Relaxed structures: R-3c Ga2O3(0001) on P63/mmc MoS2(0001)

3 cells of Ga2O3(0001) on 7 of MoS2(0001), with [1-100] along [5-4-10]; the film is strained by −2.7% and −2.7% in the plane and +2.1% along its normal. The learned potential PET-MAD placed the film on the substrate, for up to three pairs of terminations. DFT then relaxed up to 6 Å on each side of the interface, with the rest of the substrate held and the rest of the film rigid, and the same atoms of each slab alone.

The interface (48 Ga, 28 Mo, 72 O and 56 S atoms), relaxed in r2SCAN+rVV10:
204
Lattice="-1.5874 8.2483 0 -6.3495 -5.4989 0 0 0 56" pbc="T T F"
S -6.351 -1.832 7.6
S -3.176 -1.832 7.6
S -4.763 0.918 7.6
S -1.589 0.918 7.6
S -6.351 3.667 7.6
S -3.176 3.667 7.6
S -1.589 6.417 7.6
Mo -6.352 -3.666 9.155
Mo -4.764 -0.916 9.155
Mo -1.59 -0.916 9.155
Mo -6.352 1.833 9.155
Mo -3.177 1.833 9.155
Mo -4.764 4.583 9.155
Mo -1.59 4.583 9.155
S -6.352 -1.831 10.711
S -3.177 -1.831 10.711
S -4.764 0.918 10.711
S -1.589 0.918 10.711
S -6.352 3.668 10.711
S -3.177 3.668 10.711
S -1.589 6.417 10.711
S -6.349 -3.666 13.761
S -4.762 -0.916 13.761
S -1.587 -0.916 13.761
S -6.349 1.833 13.761
S -3.175 1.833 13.761
S -4.762 4.582 13.761
S -1.587 4.582 13.761
Mo -6.349 -1.833 15.316
Mo -3.175 -1.833 15.316
Mo -4.762 0.916 15.316
Mo -1.587 0.916 15.316
Mo -6.349 3.666 15.316
Mo -3.175 3.666 15.316
Mo -1.587 6.415 15.316
S -6.349 -3.666 16.872
S -4.762 -0.916 16.872
S -1.587 -0.916 16.872
S -6.349 1.833 16.872
S -3.175 1.833 16.872
S -4.762 4.582 16.872
S -1.587 4.582 16.872
S -6.349 -1.833 19.962
S -3.175 -1.833 19.962
S -4.762 0.916 19.962
S -1.587 0.916 19.962
S -6.349 3.666 19.962
S -3.175 3.666 19.962
S -1.587 6.415 19.962
Mo -6.349 -3.666 21.518
Mo -4.762 -0.916 21.518
Mo -1.587 -0.916 21.518
Mo -6.349 1.833 21.518
Mo -3.175 1.833 21.518
Mo -4.762 4.582 21.518
Mo -1.587 4.582 21.518
S -6.349 -1.833 23.073
S -3.175 -1.833 23.073
S -4.762 0.916 23.073
S -1.587 0.916 23.073
S -6.349 3.666 23.073
S -3.175 3.666 23.073
S -1.587 6.415 23.073
S -6.332 -3.662 26.191
S -4.76 -0.913 26.178
S -1.585 -0.916 26.163
S -3.168 1.84 26.155
S -6.343 1.852 26.172
S -4.758 4.593 26.184
S -1.568 4.59 26.165
Mo -6.35 -1.822 27.741
Mo -3.162 -1.818 27.735
Mo -4.757 0.93 27.716
Mo -1.591 0.914 27.716
Mo -3.154 3.671 27.714
Mo -1.58 6.423 27.722
Mo -6.333 3.662 27.752
S -6.361 -3.683 29.286
S -4.765 -0.892 29.28
S -1.576 -0.901 29.28
S -6.34 1.825 29.288
S -3.168 1.843 29.274
S -4.715 4.596 29.282
S -1.585 4.596 29.284
Ga -0.499 1.244 31.895
Ga -5.274 0.287 31.999
Ga -3.726 4.857 31.964
O -6.351 -2.596 32.243
O -6.982 -0.084 32.204
O -2.193 0.824 32.199
O -4.762 1.962 32.196
O -7.284 2.69 32.212
O -2.515 3.596 32.191
O -5.426 4.49 32.248
O -3.19 6.517 32.219
O -4.082 -0.984 32.25
Ga -4.757 -2.447 33.206
Ga -3.155 2.121 33.153
Ga -1.585 6.715 33.158
Ga -2.624 -0.621 33.494
Ga -5.818 3.044 33.496
Ga -1.056 3.966 33.491
O -5.234 -3.879 34.527
O -3.277 -2.153 34.525
O -5.754 -1.319 34.522
O -0.983 -0.411 34.508
O -3.647 0.707 34.497
O -6.449 1.505 34.496
O -1.693 2.427 34.504
O -4.158 3.258 34.497
O -2.061 5.285 34.502
Ga -5.28 0.298 35.392
Ga -0.523 1.213 35.386
Ga -3.696 4.876 35.389
Ga -4.752 -2.454 35.941
Ga -3.164 2.132 35.917
Ga -1.58 6.711 35.923
O -6.384 -2.89 36.799
O -4.318 -0.821 36.799
O -6.736 0.024 36.795
O -1.974 0.937 36.789
O -4.793 1.694 36.788
O -7.492 2.839 36.795
O -2.728 3.759 36.79
O -5.145 4.602 36.8
O -3.205 6.273 36.797
Ga -2.636 -0.62 37.655
Ga -5.811 3.046 37.655
Ga -1.049 3.962 37.655
Ga -5.282 0.297 38.205
Ga -0.52 1.213 38.205
Ga -3.695 4.879 38.205
O -5.191 -4.085 39.071
O -3.12 -2.015 39.072
O -5.949 -1.257 39.072
O -1.187 -0.341 39.072
O -3.603 0.497 39.071
O -6.295 1.651 39.072
O -1.532 2.567 39.072
O -4.361 3.325 39.072
O -2.016 5.08 39.071
Ga -4.753 -2.452 39.941
Ga -3.166 2.13 39.941
Ga -1.579 6.713 39.941
Ga -2.637 -0.62 40.488
Ga -5.811 3.046 40.488
Ga -1.049 3.963 40.488
O -6.204 -2.73 41.357
O -4.268 -1.057 41.356
O -6.962 0.096 41.357
O -2.2 1.012 41.357
O -4.617 1.852 41.357
O -7.443 2.609 41.356
O -2.681 3.525 41.356
O -5.375 4.678 41.357
O -3.029 6.435 41.357
Ga -5.282 0.296 42.223
Ga -0.52 1.213 42.223
Ga -3.695 4.879 42.223
Ga -4.753 -2.453 42.773
Ga -3.166 2.13 42.773
Ga -1.578 6.712 42.773
O -5.42 -4.007 43.641
O -3.074 -2.252 43.64
O -5.765 -1.099 43.641
O -1.003 -0.182 43.641
O -3.832 0.576 43.641
O -6.249 1.414 43.64
O -1.487 2.33 43.64
O -4.178 3.484 43.641
O -2.245 5.158 43.641
Ga -2.637 -0.619 44.51
Ga -5.812 3.047 44.51
Ga -1.05 3.963 44.51
Ga -5.283 0.297 45.048
Ga -0.521 1.213 45.048
Ga -3.695 4.879 45.048
O -6.407 -2.666 45.932
O -4.111 -0.916 45.929
O -6.917 -0.111 45.93
O -2.155 0.806 45.93
O -4.82 1.916 45.932
O -7.286 2.75 45.929
O -2.524 3.666 45.929
O -5.33 4.472 45.93
O -3.233 6.498 45.932
Ga -4.754 -2.453 46.953
Ga -3.167 2.129 46.953
Ga -1.579 6.712 46.953
Ga -2.638 -0.62 47.279
Ga -5.812 3.046 47.279
Ga -1.05 3.963 47.279
O -5.169 -3.897 48.231
O -3.296 -2.092 48.229
O -5.796 -1.37 48.229
O -1.034 -0.454 48.229
O -3.581 0.686 48.231
O -6.471 1.574 48.229
O -1.709 2.491 48.229
O -4.209 3.212 48.229
O -1.994 5.268 48.231
Ga -5.282 0.297 48.428
Ga -0.52 1.214 48.428
Ga -3.695 4.88 48.428

The strained slab of R-3c Ga2O3(0001) alone (48 Ga and 72 O atoms), relaxed in r2SCAN+rVV10:
120
Lattice="-1.5874 8.2483 0 -6.3495 -5.4989 0 0 0 30.24" pbc="T T F"
Ga -5.28 0.302 6.942
Ga -0.518 1.218 6.942
Ga -3.693 4.884 6.942
O -6.352 -2.611 7.109
O -4.092 -0.979 7.11
O -6.984 -0.087 7.11
O -2.221 0.829 7.11
O -4.765 1.971 7.109
O -7.267 2.687 7.11
O -2.505 3.603 7.11
O -5.396 4.495 7.11
O -3.177 6.553 7.109
Ga -4.751 -2.448 8.062
Ga -3.164 2.134 8.062
Ga -1.576 6.717 8.062
Ga -2.634 -0.615 8.386
Ga -5.809 3.051 8.386
Ga -1.047 3.967 8.386
O -5.236 -3.874 9.405
O -3.273 -2.155 9.405
O -5.744 -1.315 9.405
O -0.982 -0.399 9.405
O -3.648 0.708 9.405
O -6.448 1.511 9.405
O -1.686 2.428 9.405
O -4.157 3.267 9.405
O -2.061 5.29 9.405
Ga -5.28 0.301 10.299
Ga -0.518 1.218 10.299
Ga -3.693 4.884 10.299
Ga -4.751 -2.448 10.824
Ga -3.164 2.134 10.824
Ga -1.577 6.717 10.824
O -6.379 -2.885 11.697
O -4.316 -0.821 11.697
O -6.734 0.027 11.697
O -1.972 0.944 11.697
O -4.792 1.698 11.697
O -7.49 2.845 11.697
O -2.728 3.762 11.697
O -5.147 4.609 11.697
O -3.204 6.28 11.697
Ga -2.635 -0.615 12.559
Ga -5.81 3.051 12.559
Ga -1.048 3.967 12.559
Ga -5.281 0.302 13.109
Ga -0.518 1.218 13.109
Ga -3.693 4.884 13.109
O -5.189 -4.08 13.975
O -3.118 -2.01 13.976
O -5.947 -1.252 13.976
O -1.185 -0.336 13.976
O -3.602 0.502 13.975
O -6.293 1.656 13.976
O -1.531 2.572 13.976
O -4.36 3.33 13.976
O -2.014 5.085 13.975
Ga -4.752 -2.447 14.845
Ga -3.164 2.135 14.845
Ga -1.577 6.717 14.845
Ga -2.635 -0.615 15.393
Ga -5.81 3.051 15.393
Ga -1.048 3.968 15.393
O -6.203 -2.725 16.262
O -4.267 -1.052 16.261
O -6.96 0.101 16.262
O -2.198 1.017 16.262
O -4.615 1.857 16.262
O -7.441 2.614 16.261
O -2.679 3.53 16.261
O -5.373 4.683 16.262
O -3.028 6.44 16.262
Ga -5.281 0.301 17.128
Ga -0.518 1.218 17.128
Ga -3.693 4.884 17.128
Ga -4.751 -2.448 17.678
Ga -3.164 2.134 17.678
Ga -1.577 6.717 17.678
O -5.418 -4.002 18.545
O -3.073 -2.247 18.544
O -5.764 -1.094 18.545
O -1.002 -0.177 18.545
O -3.831 0.581 18.545
O -6.247 1.419 18.544
O -1.485 2.335 18.544
O -4.177 3.489 18.545
O -2.244 5.163 18.545
Ga -2.636 -0.614 19.414
Ga -5.81 3.052 19.414
Ga -1.048 3.968 19.414
Ga -5.281 0.302 19.952
Ga -0.519 1.218 19.952
Ga -3.694 4.884 19.952
O -6.406 -2.661 20.837
O -4.11 -0.911 20.834
O -6.916 -0.106 20.834
O -2.154 0.811 20.834
O -4.819 1.921 20.837
O -7.284 2.755 20.834
O -2.522 3.671 20.834
O -5.328 4.477 20.834
O -3.231 6.503 20.837
Ga -4.753 -2.448 21.858
Ga -3.165 2.134 21.858
Ga -1.578 6.716 21.858
Ga -2.636 -0.615 22.183
Ga -5.811 3.051 22.183
Ga -1.049 3.967 22.183
O -5.167 -3.892 23.135
O -3.295 -2.087 23.133
O -5.795 -1.365 23.133
O -1.033 -0.449 23.133
O -3.58 0.691 23.135
O -6.47 1.579 23.133
O -1.708 2.496 23.133
O -4.207 3.217 23.133
O -1.993 5.273 23.135
Ga -5.281 0.302 23.332
Ga -0.519 1.219 23.332
Ga -3.694 4.885 23.332
